Relaxed surfaces of BeMg15Si15SnAs32 (P1)

Miller indices refer to the conventional cell with roughly a = 11.7 Å, b = 11.7 Å, c = 10.8 Å, alpha = 90.0°, beta = 90.0°, gamma = 90.0°. A slab's termination, or an adsorbate's site, needn't be the most stable one. Unless it was free, the lattice is the bulk crystal's, which may come from another functional.

A (110) slab (64 As, 2 Be, 30 Mg, 30 Si and 2 Sn atoms), relaxed in r2SCAN with the first 64 atoms held:
128
Lattice="10.8106 0 0 -0.0064 16.6213 0 0 0 29.2997" pbc="T T F"
As 9.471 2.308 11.358
As 4.069 6.391 11.351
As 9.558 10.329 11.377
As 4.083 14.675 11.406
Mg 5.332 4.138 11.524
Si 0.021 4.249 11.519
Be 0.006 8.318 11.464
Si 5.415 8.309 11.494
Si 0.007 12.369 11.513
Mg 5.441 12.479 11.509
Si 5.411 16.619 11.539
As 4.115 10.266 11.61
Mg 10.773 16.619 11.558
As 4.038 1.899 11.698
As 9.571 6.282 11.66
As 9.456 14.313 11.671
As 6.728 8.148 13.442
As 1.358 8.431 13.365
As 1.36 12.285 13.431
As 6.79 16.477 13.448
As 1.363 4.025 13.454
Si 8.086 6.225 13.539
Si 2.715 10.365 13.489
Mg 8.056 10.392 13.538
Si 2.683 2.071 13.617
Mg 8.127 2.093 13.588
Mg 2.752 6.233 13.585
Mg 2.664 14.544 13.59
Si 8.113 14.53 13.608
As 6.73 4.285 13.696
As 1.319 0.149 13.82
As 6.724 12.635 13.759
As 4.049 2.214 15.534
As 9.297 6.222 15.526
As 4.016 10.512 15.48
As 9.456 14.68 15.546
Sn 10.792 8.315 15.582
Mg 0 4.123 15.676
Si 5.423 4.138 15.675
Mg 5.42 8.316 15.693
Mg 0.036 12.493 15.681
Si 5.344 12.475 15.673
Mg 5.406 16.609 15.657
As 9.446 1.916 15.836
As 9.307 10.419 15.808
As 3.99 14.421 15.826
Si 10.778 16.616 15.761
As 4.073 6.078 15.857
As 6.778 3.959 17.614
As 6.669 12.35 17.632
As 1.451 8.161 17.717
Si 8.134 2.02 17.78
Mg 2.68 2.053 17.761
Si 2.737 6.21 17.804
Mg 8.051 6.217 17.797
Mg 2.749 10.402 17.764
Si 8.057 10.458 17.78
Mg 8.12 14.531 17.785
Si 2.663 14.58 17.79
As 1.223 16.483 17.789
As 6.756 0.117 17.885
As 1.351 4.295 17.904
As 6.76 8.488 17.93
As 1.375 12.62 17.92
As 9.085 14.464 6.827
As 3.933 2.24 6.933
As 9.375 6.397 6.9
As 3.883 10.508 6.926
As 9.073 2.039 7.286
As 3.761 6.024 7.384
As 9.244 10.105 7.373
As 3.89 14.272 7.43
Sn 10.364 16.427 7.636
Mg 5.111 0.026 7.7
Mg 10.527 4.215 7.672
Mg 5.076 8.32 7.661
Mg 10.457 12.439 7.67
Si 4.919 4.015 7.848
Si 10.355 8.117 7.893
Si 4.963 12.215 7.861
As 6.747 4.118 9.284
Mg 2.739 10.408 9.343
As 6.821 12.304 9.252
Mg 8.151 14.56 9.348
Mg 2.826 2.144 9.359
Si 8.091 2.161 9.415
Mg 8.241 6.3 9.352
Si 8.151 10.327 9.437
As 1.473 16.517 9.368
Si 2.663 6.28 9.46
As 1.252 8.211 9.504
Si 2.739 14.532 9.462
As 6.806 0.178 9.64
As 1.393 4.308 9.632
As 6.774 8.426 9.591
As 1.356 12.611 9.603
As 9.582 2.014 19.638
As 9.483 10.597 19.63
As 4.126 6.353 19.697
As 4.063 14.703 19.674
Be 0.021 0.032 19.778
Si 5.419 0.005 19.848
Si 0.016 4.053 19.846
Si 0.008 12.54 19.848
Si 5.429 8.316 19.89
Mg 0.038 8.362 19.946
As 4.101 1.978 20.042
Mg 5.538 4.18 19.962
As 9.513 6.047 20.01
Mg 5.481 12.55 19.998
As 9.59 14.604 19.992
As 4.11 10.293 20.085
Si 2.192 1.861 21.334
Si 2.235 10.185 21.448
Si 7.745 14.411 21.411
Si 7.702 5.989 21.453
Mg 2.214 14.586 21.453
Mg 7.917 2.03 21.611
Mg 2.373 6.259 21.578
Mg 7.852 10.4 21.614
As 0.901 0.13 21.93
As 1.174 3.895 21.88
As 6.611 8.035 21.908
As 1.11 12.211 21.898
As 6.557 16.381 21.888
As 6.749 12.648 22.339
As 6.709 4.225 22.369
As 1.182 8.446 22.353

A (1-10) slab (64 As, 2 Be, 30 Mg, 30 Si and 2 Sn atoms), relaxed in r2SCAN with the first 61 atoms held:
128
Lattice="10.8106 0 0 0.0047 16.6399 0 0 0 29.1834" pbc="T T F"
As 1.368 6.382 11.348
Si 0.013 0.004 11.38
Mg 0.005 4.161 11.447
As 6.679 10.525 11.363
Mg 5.446 0.008 11.49
Si 5.428 4.162 11.461
Mg 5.336 8.312 11.46
Mg 0.046 12.475 11.506
Si 5.355 12.484 11.488
As 1.356 1.933 11.618
As 6.734 6.141 11.608
Si 0.025 8.318 11.571
As 1.386 10.236 11.633
As 6.734 14.398 11.648
As 9.466 16.486 13.324
As 4.078 3.98 13.401
As 4 12.331 13.433
Si 2.741 2.033 13.534
Mg 8.056 2.04 13.54
As 9.302 4.312 13.545
Si 8.091 6.299 13.547
Mg 8.131 10.372 13.545
Si 8.124 14.549 13.542
Mg 2.756 6.252 13.555
As 9.576 8.177 13.605
Si 2.673 10.367 13.593
Mg 2.675 14.568 13.556
As 4.088 0.111 13.687
As 4.074 8.486 13.713
As 9.467 12.612 13.693
As 1.456 2.12 15.485
As 6.733 6.396 15.471
As 1.233 10.369 15.496
As 6.801 14.71 15.489
Mg 5.424 4.145 15.639
Sn 10.796 4.255 15.638
Si 5.42 8.343 15.631
Be 0.011 8.373 15.64
Si 10.788 12.397 15.629
Mg 5.417 12.5 15.621
Si 5.422 16.618 15.63
Mg 10.783 16.6 15.63
As 6.764 1.908 15.812
As 1.363 6.473 15.753
As 6.76 10.272 15.752
As 1.323 14.338 15.782
As 9.45 12.322 17.55
As 4.042 16.46 17.532
As 4.12 8.229 17.588
Mg 2.754 2.074 17.725
As 9.312 4.03 17.742
Si 2.72 6.349 17.687
Mg 8.061 6.3 17.715
As 9.563 8.462 17.651
Mg 2.684 10.397 17.687
Si 8.138 10.378 17.655
Si 2.687 14.541 17.704
Mg 8.131 14.57 17.726
Si 8.062 2.058 17.781
As 4.021 4.358 17.835
As 4.053 12.625 17.848
As 1.635 10.462 6.821
As 6.892 14.689 6.838
As 6.926 6.372 6.867
As 1.329 1.979 7.015
As 6.986 1.83 7.276
As 1.543 5.888 7.34
As 1.527 14.834 7.345
As 6.983 10.122 7.376
Mg 5.76 4.168 7.623
Sn 0.379 12.458 7.643
Mg 0.37 8.319 7.684
Mg 5.77 12.482 7.662
Si 5.884 16.447 7.745
Si 0.416 3.866 7.826
Si 5.855 8.093 7.774
Be 0.363 0.158 7.909
As 9.388 4.074 9.185
As 3.99 8.192 9.153
As 4.12 16.581 9.236
Mg 2.653 2.111 9.315
Si 8.127 2.078 9.315
Mg 8.032 6.341 9.304
Mg 2.641 10.45 9.286
Mg 7.972 14.666 9.292
As 9.53 0.145 9.417
Si 2.688 6.213 9.37
Si 8.06 10.397 9.444
As 9.276 12.409 9.373
Si 2.735 14.67 9.359
As 4.01 12.665 9.545
As 4.056 4.302 9.562
As 9.467 8.494 9.662
As 6.788 2.227 11.276
As 1.386 14.728 11.296
As 9.473 0.165 17.883
As 6.648 2.212 19.644
As 1.347 6.403 19.577
As 6.79 10.537 19.585
As 1.342 14.712 19.621
Si 0.01 8.332 19.692
Si 0.002 0.012 19.829
Si 5.353 4.187 19.803
Si 5.421 12.464 19.782
Mg 5.261 0.024 19.89
Mg 10.741 4.23 19.947
Mg 5.334 8.412 19.932
Mg 10.726 12.546 19.872
As 1.322 1.983 19.985
As 6.68 6.154 20.007
As 1.309 10.308 19.965
As 6.714 14.455 19.985
Si 3.14 1.87 21.418
Si 8.535 6.034 21.382
Si 3.137 10.184 21.392
Si 8.555 14.365 21.399
Mg 8.459 10.443 21.533
Mg 8.379 2.116 21.562
Mg 2.997 6.262 21.556
Mg 3.035 14.547 21.561
As 9.659 8.075 21.718
As 4.285 12.197 21.825
As 4.234 3.913 21.854
As 9.644 16.407 21.851
As 4.173 0.125 22.335
As 9.566 4.313 22.341
As 4.164 8.455 22.335
As 9.623 12.639 22.31

A (10-1) slab (64 As, 2 Be, 30 Mg, 30 Si and 2 Sn atoms), relaxed in r2SCAN with the first 61 atoms held:
128
Lattice="11.761 0 0 -0.0139 15.9688 0 0 0 28.5581" pbc="T T F"
As 10.408 0.3 11.23
Si 2.872 2.096 11.239
Si 8.879 2.135 11.211
As 4.129 4.11 11.243
Si 2.899 6.134 11.19
As 10.095 4.15 11.268
Si 8.831 6.146 11.278
Mg 2.936 10.121 11.272
Mg 8.795 10.115 11.296
As 4.634 12.112 11.272
As 10.43 12.112 11.33
Mg 2.917 14.108 11.312
Mg 8.826 14.161 11.262
As 4.399 0.296 11.409
As 1.471 2.141 13.128
As 7.397 2.155 13.057
As 1.532 6.335 13.072
Si 5.895 0.336 13.238
Si 11.754 0.317 13.2
Mg 5.904 4.325 13.217
Mg 5.909 8.338 13.207
Mg 11.706 8.376 13.25
Mg 11.737 4.278 13.273
As 7.614 6.359 13.297
Si 5.877 12.304 13.282
Si 11.732 12.312 13.279
As 1.226 14.297 13.275
As 7.136 14.309 13.259
As 1.462 10.494 13.392
As 7.375 10.471 13.438
As 10.282 12.346 15.13
As 4.373 12.373 15.12
As 4.66 0.508 15.236
As 10.477 0.524 15.193
Mg 8.808 2.52 15.228
As 4.298 8.675 15.209
Mg 2.94 14.526 15.2
Mg 2.928 2.448 15.276
Sn 2.859 6.544 15.28
Si 8.876 6.532 15.306
Si 2.891 10.527 15.266
Si 8.863 10.477 15.285
Mg 8.798 14.482 15.269
As 4.478 4.518 15.415
As 10.292 4.662 15.424
As 10.222 8.518 15.42
As 7.343 6.503 17.103
Si 5.891 0.648 17.238
Si 11.744 0.7 17.195
As 1.234 2.722 17.249
As 1.521 10.47 17.23
As 7.562 10.655 17.231
Mg 0.01 12.621 17.244
As 7.171 2.628 17.253
Si 5.919 4.62 17.254
Si 11.691 4.715 17.313
As 1.208 6.706 17.299
Mg 5.888 8.665 17.256
Be 11.705 8.668 17.267
Mg 5.846 12.625 17.25
As 1.443 14.819 17.293
As 10.394 3.612 6.846
As 4.341 0.051 6.917
As 4.392 3.635 6.917
As 4.946 7.803 7.026
As 10.765 7.843 7.036
As 4.63 11.882 7.282
As 10.425 12.075 7.371
As 10.404 15.852 7.462
Mg 3.335 5.912 7.6
Mg 9.25 5.856 7.644
Mg 3.316 9.661 7.712
Mg 9.192 9.756 7.676
Si 3.29 1.913 7.757
Si 9.348 1.932 7.824
Sn 3.157 13.925 7.779
Si 9.224 13.92 8.035
Si 5.812 7.936 9.15
Si 11.661 7.999 9.144
As 7.236 13.861 9.126
Mg 5.816 0.076 9.181
Mg 5.779 3.999 9.167
Mg 11.71 3.951 9.153
As 1.515 1.796 9.301
As 7.543 2.01 9.274
As 1.412 6.15 9.329
As 7.162 9.91 9.289
As 1.25 9.992 9.284
Si 5.897 11.87 9.263
Si 11.712 11.964 9.341
Be 0.027 0.015 9.372
As 7.327 6.107 9.423
As 1.177 14.003 9.378
As 4.415 7.952 11.095
As 10.288 7.992 11.104
As 7.348 14.771 17.403
As 4.368 0.657 19.07
As 10.27 0.675 19.08
As 10.331 8.927 19.091
As 4.574 4.852 19.18
Si 2.852 10.819 19.202
Si 8.889 10.855 19.175
As 4.121 12.795 19.199
As 10.108 12.848 19.247
Mg 2.889 2.816 19.316
As 10.397 4.804 19.277
Mg 8.785 6.831 19.289
Si 2.808 14.809 19.278
Si 8.738 14.813 19.35
Mg 8.73 2.777 19.383
Mg 2.816 6.78 19.397
As 4.294 8.917 19.358
Si 0.306 8.866 20.603
Si 6.225 8.892 20.56
Si 6.287 4.924 20.746
Mg 0.444 0.983 20.827
Si 0.39 4.921 20.788
Mg 6.256 13.004 20.753
Mg 6.264 0.943 20.862
Mg 0.388 13.012 20.855
As 7.547 10.702 21.117
As 1.603 10.673 21.21
As 7.183 6.978 21.427
As 7.801 14.947 21.444
As 1.951 14.969 21.407
As 7.373 3.221 21.65
As 1.586 3.253 21.617
As 1.21 6.978 21.559

A (011) slab (64 As, 2 Be, 30 Mg, 30 Si and 2 Sn atoms), relaxed in r2SCAN with the first 62 atoms held:
128
Lattice="11.7582 0 0 0.0183 15.9741 0 0 0 28.5774" pbc="T T F"
As 4.433 2.517 11.227
As 10.293 2.522 11.181
Si 5.899 0.674 11.339
Si 11.751 0.663 11.339
Mg 5.886 4.68 11.29
Mg 11.756 4.691 11.316
As 4.178 6.658 11.334
As 10.228 6.829 11.31
Mg 5.918 8.616 11.337
Be 11.741 8.619 11.295
As 4.542 10.805 11.257
Si 11.731 12.637 11.28
Si 5.966 12.656 11.262
As 4.68 14.638 11.321
As 10.473 14.647 11.284
As 10.442 10.625 11.446
As 1.407 8.634 13.146
As 7.42 12.606 13.13
As 1.377 12.852 13.123
Sn 2.895 10.779 13.249
As 7.149 0.807 13.335
Mg 2.952 2.796 13.327
Mg 8.806 2.824 13.31
Si 2.861 6.772 13.279
Si 8.883 6.847 13.281
As 7.591 8.808 13.334
Si 8.905 10.759 13.28
Mg 8.847 14.788 13.311
Mg 2.981 14.879 13.295
As 1.239 0.848 13.351
As 7.38 5.011 13.395
As 1.461 4.899 13.458
As 4.373 6.85 15.119
Si 5.896 5.028 15.25
As 10.298 6.815 15.155
Si 5.886 1.01 15.317
As 4.655 3.016 15.273
As 10.474 3.006 15.302
Si 11.754 4.979 15.297
Mg 5.912 8.953 15.332
Mg 11.767 8.951 15.33
As 10.116 10.973 15.301
Mg 5.928 13.029 15.295
Mg 11.758 12.999 15.314
Si 11.744 1.027 15.356
As 4.296 10.975 15.426
As 10.312 15.157 15.442
As 4.379 15.182 15.483
As 7.363 1.031 17.161
Mg 2.912 3.169 17.222
As 7.193 5.216 17.222
Mg 8.828 7.225 17.246
As 1.337 1.062 17.324
Mg 8.843 3.177 17.32
As 1.259 5.187 17.272
Mg 2.971 7.156 17.305
Si 2.978 11.167 17.348
Si 8.849 11.183 17.286
As 1.696 13.155 17.292
As 7.635 13.213 17.299
Si 2.893 15.191 17.34
Si 8.901 15.213 17.311
As 10.255 14.108 6.875
As 4.333 14.069 6.955
As 9.821 2.341 7.111
As 3.934 2.371 7.146
As 4.621 10.335 7.06
As 10.484 10.352 7.068
As 4.176 6.636 7.432
As 10.173 6.633 7.355
Mg 5.443 0.377 7.715
Mg 11.377 0.383 7.708
Mg 11.378 4.288 7.723
Mg 5.475 4.334 7.771
Si 5.488 12.381 7.801
Si 11.355 12.413 7.775
Si 5.535 8.423 7.969
Si 11.43 8.463 7.987
Si 8.917 2.505 9.218
As 7.449 8.377 9.201
Mg 2.978 10.504 9.166
Mg 8.91 14.552 9.154
Si 3.042 2.501 9.261
As 1.663 4.468 9.333
As 7.608 4.517 9.322
Si 8.89 6.483 9.336
Mg 8.932 10.507 9.269
As 1.302 12.484 9.341
As 7.26 12.501 9.299
Mg 3.026 14.482 9.253
Si 2.854 6.479 9.39
As 1.521 0.662 9.503
As 7.373 0.695 9.461
As 1.418 8.422 9.483
As 1.5 9.323 17.445
As 7.349 9.364 17.461
As 10.347 11.183 19.137
Be 11.703 1.296 19.19
As 4.588 3.449 19.245
Si 5.942 5.396 19.235
As 10.474 7.37 19.235
As 4.463 11.188 19.219
As 10.288 15.492 19.219
Si 11.739 5.391 19.266
As 4.657 7.36 19.303
As 4.188 15.324 19.311
Mg 5.962 1.261 19.392
As 10.524 3.31 19.35
Si 0.094 9.335 19.384
Si 5.987 9.358 19.43
Mg 0.091 13.332 19.408
Mg 5.967 13.345 19.369
Si 8.606 3.37 20.58
Sn 2.511 3.359 20.697
Si 2.374 15.272 20.773
Si 8.529 15.49 20.758
Mg 2.567 7.602 20.856
Mg 8.472 7.595 20.871
Mg 8.433 11.465 20.903
Mg 2.531 11.387 20.959
As 7.34 5.223 21.135
As 1.147 1.227 21.203
As 1.153 5.436 21.3
As 7.602 1.517 21.502
As 0.944 9.466 21.511
As 6.896 9.506 21.537
As 7.386 13.788 21.596
As 1.369 13.577 21.756

A (01-1) slab (64 As, 2 Be, 30 Mg, 30 Si and 2 Sn atoms), relaxed in r2SCAN with the first 61 atoms held:
128
Lattice="11.7582 0 0 0.008 15.9752 0 0 0 28.5729" pbc="T T F"
As 1.447 1.818 11.268
Si 5.883 3.614 11.29
Si 11.741 3.657 11.343
As 1.246 5.643 11.301
As 7.18 5.596 11.268
Si 5.947 7.598 11.313
Si 11.713 7.614 11.333
As 1.358 9.469 11.274
Mg 5.91 11.648 11.279
Mg 11.739 11.665 11.311
As 1.678 13.649 11.323
As 7.617 13.661 11.265
Mg 5.88 15.615 11.303
Mg 11.75 15.641 11.295
As 7.402 9.456 11.519
As 4.524 7.437 13.157
Mg 8.793 1.496 13.323
As 4.642 3.469 13.297
As 10.461 3.497 13.309
Mg 2.899 5.424 13.308
Mg 8.829 5.522 13.309
Sn 2.877 9.42 13.35
As 10.098 11.482 13.329
As 4.278 11.607 13.338
Si 2.96 13.537 13.308
Si 8.831 13.477 13.287
Mg 2.939 1.511 13.352
As 10.424 7.611 13.352
Si 8.887 9.45 13.373
As 10.287 15.325 13.445
As 4.427 15.37 13.454
As 7.351 13.485 15.119
As 1.489 13.498 15.159
As 1.226 1.371 15.296
As 7.136 1.351 15.335
Si 5.872 3.344 15.299
Si 11.73 3.384 15.285
Mg 5.899 7.333 15.345
Be 11.723 7.292 15.338
As 7.572 9.339 15.321
Mg 5.894 11.342 15.345
Mg 11.749 11.34 15.347
Si 5.894 15.327 15.3
Si 11.746 15.326 15.31
As 7.35 5.183 15.434
As 1.324 5.348 15.417
As 1.389 9.138 15.479
As 10.28 3.315 17.131
As 4.348 3.357 17.109
As 10.209 7.156 17.123
Mg 2.95 1.152 17.227
Si 8.869 5.182 17.232
Mg 8.81 13.104 17.227
Mg 8.815 1.16 17.319
Si 2.861 5.209 17.256
As 4.16 7.166 17.295
Si 2.843 9.114 17.345
Si 8.865 9.122 17.271
Mg 2.953 13.158 17.301
As 4.657 15.14 17.301
As 10.45 15.104 17.289
As 7.404 6.251 6.881
As 1.563 6.244 6.965
As 7.847 2.038 7.08
As 1.255 10.007 7.068
As 7.187 10.008 7.13
As 1.633 1.644 7.29
As 7.491 13.776 7.37
As 1.461 13.934 7.468
Mg 6.269 0.127 7.742
Mg 0.429 3.903 7.708
Mg 6.291 3.983 7.707
Si 0.423 7.938 7.848
Si 6.312 7.942 7.802
Si 0.332 11.949 7.974
Si 6.223 11.94 7.971
Be 0.362 15.903 7.972
Mg 8.749 5.794 9.149
Si 8.793 1.857 9.166
Mg 2.885 9.764 9.161
As 10.183 11.937 9.184
As 4.288 11.956 9.165
As 10.216 15.863 9.175
Si 2.78 1.781 9.288
Mg 2.896 5.836 9.251
Mg 8.754 9.78 9.285
Si 2.934 13.917 9.331
Si 8.891 13.916 9.272
As 4.218 15.855 9.337
As 4.328 3.638 9.435
As 10.421 7.811 9.372
As 4.622 7.85 9.385
As 10.272 3.694 9.467
As 7.39 1.778 11.132
As 4.371 10.942 17.43
As 10.309 10.982 17.486
As 7.365 9.077 19.131
As 7.57 5.003 19.18
As 7.171 12.865 19.214
As 1.307 0.847 19.251
Mg 5.825 3.081 19.298
As 1.68 4.956 19.276
Mg 11.704 6.968 19.327
As 1.432 9.126 19.263
As 1.265 12.931 19.301
Si 5.925 14.835 19.293
Si 11.729 14.885 19.28
As 7.22 0.862 19.42
Mg 11.684 3.032 19.352
Mg 5.812 6.989 19.369
Si 5.813 10.895 19.365
Si 11.67 10.958 19.454
Si 9.128 0.905 20.642
Sn 3.296 0.887 20.819
Si 9.255 4.882 20.767
Si 3.439 4.97 20.809
Mg 9.265 8.845 20.933
Mg 3.354 12.634 20.854
Mg 9.177 12.711 20.871
Mg 3.394 8.859 20.951
As 10.398 15.037 21.228
As 4.748 14.808 21.326
As 10.094 2.827 21.497
As 4.989 10.768 21.504
As 4.433 3.048 21.603
As 10.411 6.56 21.632
As 10.767 10.827 21.565
As 4.564 6.651 21.696

A (101) slab (64 As, 2 Be, 30 Mg, 30 Si and 2 Sn atoms), relaxed in r2SCAN with the first 62 atoms held:
128
Lattice="11.761 0 0 -0.0124 15.9764 0 0 0 28.592" pbc="T T F"
Si 8.893 0.767 11.333
Mg 8.822 4.801 11.286
As 1.248 6.832 11.254
As 7.185 6.829 11.348
Mg 2.951 8.815 11.336
Mg 8.81 8.839 11.344
Si 2.905 12.83 11.267
Si 8.878 12.844 11.318
As 7.576 14.798 11.303
Si 2.886 0.791 11.374
Mg 2.942 4.844 11.361
As 7.411 2.608 11.467
As 1.485 2.678 11.488
As 1.536 14.782 11.489
As 4.313 12.617 13.108
As 10.422 0.632 13.163
As 4.413 0.809 13.182
Mg 11.721 10.64 13.241
Si 0.007 2.596 13.312
Si 5.909 2.636 13.295
As 4.674 4.641 13.291
As 10.491 4.599 13.272
Si -0.003 6.609 13.264
Si 5.905 6.648 13.32
Mg 5.924 10.594 13.275
As 10.236 12.814 13.281
Mg 5.903 14.656 13.289
Be 11.72 14.667 13.286
As 10.291 8.455 13.441
As 4.412 8.469 13.476
As 1.471 6.552 15.116
Mg 2.968 4.442 15.233
As 7.356 6.662 15.18
Sn 2.874 12.51 15.237
As 1.223 14.535 15.245
Mg 2.945 0.533 15.323
Mg 8.854 0.487 15.266
As 1.253 2.504 15.3
As 7.164 2.489 15.286
Mg 8.826 4.507 15.282
Si 2.914 8.4 15.303
Si 8.846 8.488 15.298
As 1.546 10.292 15.26
As 7.628 10.518 15.255
Si 8.891 12.534 15.251
As 7.358 14.323 15.431
As 10.307 12.495 17.124
Si 11.706 14.382 17.229
As 4.662 0.325 17.309
As 10.458 0.383 17.313
Si -0.001 2.342 17.278
Si 5.905 2.344 17.286
Mg 0.038 6.319 17.303
Mg 5.874 6.325 17.298
As 4.144 8.283 17.324
As 10.11 8.311 17.286
Mg 5.919 10.268 17.275
Mg 11.752 10.32 17.326
As 4.493 12.475 17.267
Si 5.933 14.316 17.32
As 4.401 4.181 17.371
As 10.31 4.19 17.399
As 1.303 15.26 6.938
As 7.205 15.44 6.947
As 1.479 2.907 6.974
As 0.919 11.117 7.041
As 7.514 3.174 7.121
As 6.825 11.189 7.09
As 1.176 7.129 7.257
As 7.209 6.934 7.382
Mg 2.483 13.039 7.629
Mg 8.411 9.269 7.718
Mg 8.351 13.168 7.687
Si 2.441 0.978 7.797
Si 8.383 1.127 7.829
Sn 2.608 5.067 7.779
Mg 2.569 9.299 7.766
Si 8.486 5.1 7.956
As 10.402 5.134 9.166
Si 0.055 11.016 9.169
Si 5.959 11.037 9.213
Mg 5.907 14.99 9.237
Mg 0.069 2.946 9.267
Mg 5.944 2.893 9.276
Si 11.721 7.12 9.269
As 10.442 9.068 9.334
Mg 0.064 14.956 9.277
As 4.142 0.983 9.389
As 10.127 1.011 9.354
As 4.593 5.109 9.352
Si 5.915 7.066 9.354
As 4.638 9.036 9.355
As 10.301 12.846 9.411
As 4.394 12.855 9.389
As 1.451 10.966 11.116
As 7.373 11.013 11.164
As 1.526 2.279 19.101
As 7.42 2.354 19.18
As 1.282 14.109 19.152
As 7.54 6.102 19.281
Si 8.838 8.03 19.267
Si 2.882 8.051 19.321
Mg 8.882 12.165 19.317
As 7.22 14.141 19.279
Mg 3.005 0.134 19.366
Mg 8.903 0.202 19.425
Si 3.005 4.128 19.368
Si 8.968 4.205 19.358
As 1.573 6.094 19.407
As 1.604 10.045 19.425
As 7.478 9.98 19.421
Mg 3.036 12.209 19.427
Be 11.427 6.045 20.617
Si 11.433 10.017 20.594
Si 5.565 10.012 20.654
Si 11.339 14.039 20.739
Si 5.475 14 20.8
Mg 5.433 1.975 20.864
Mg 11.408 2.111 20.906
Mg 5.49 5.876 20.883
As 10.33 8.02 21.114
As 4.265 8.196 21.241
As 10.151 4.339 21.338
As 3.912 3.946 21.471
As 4.646 11.941 21.543
As 10.467 11.964 21.454
As 4.299 15.67 21.656
As 10.275 15.752 21.676
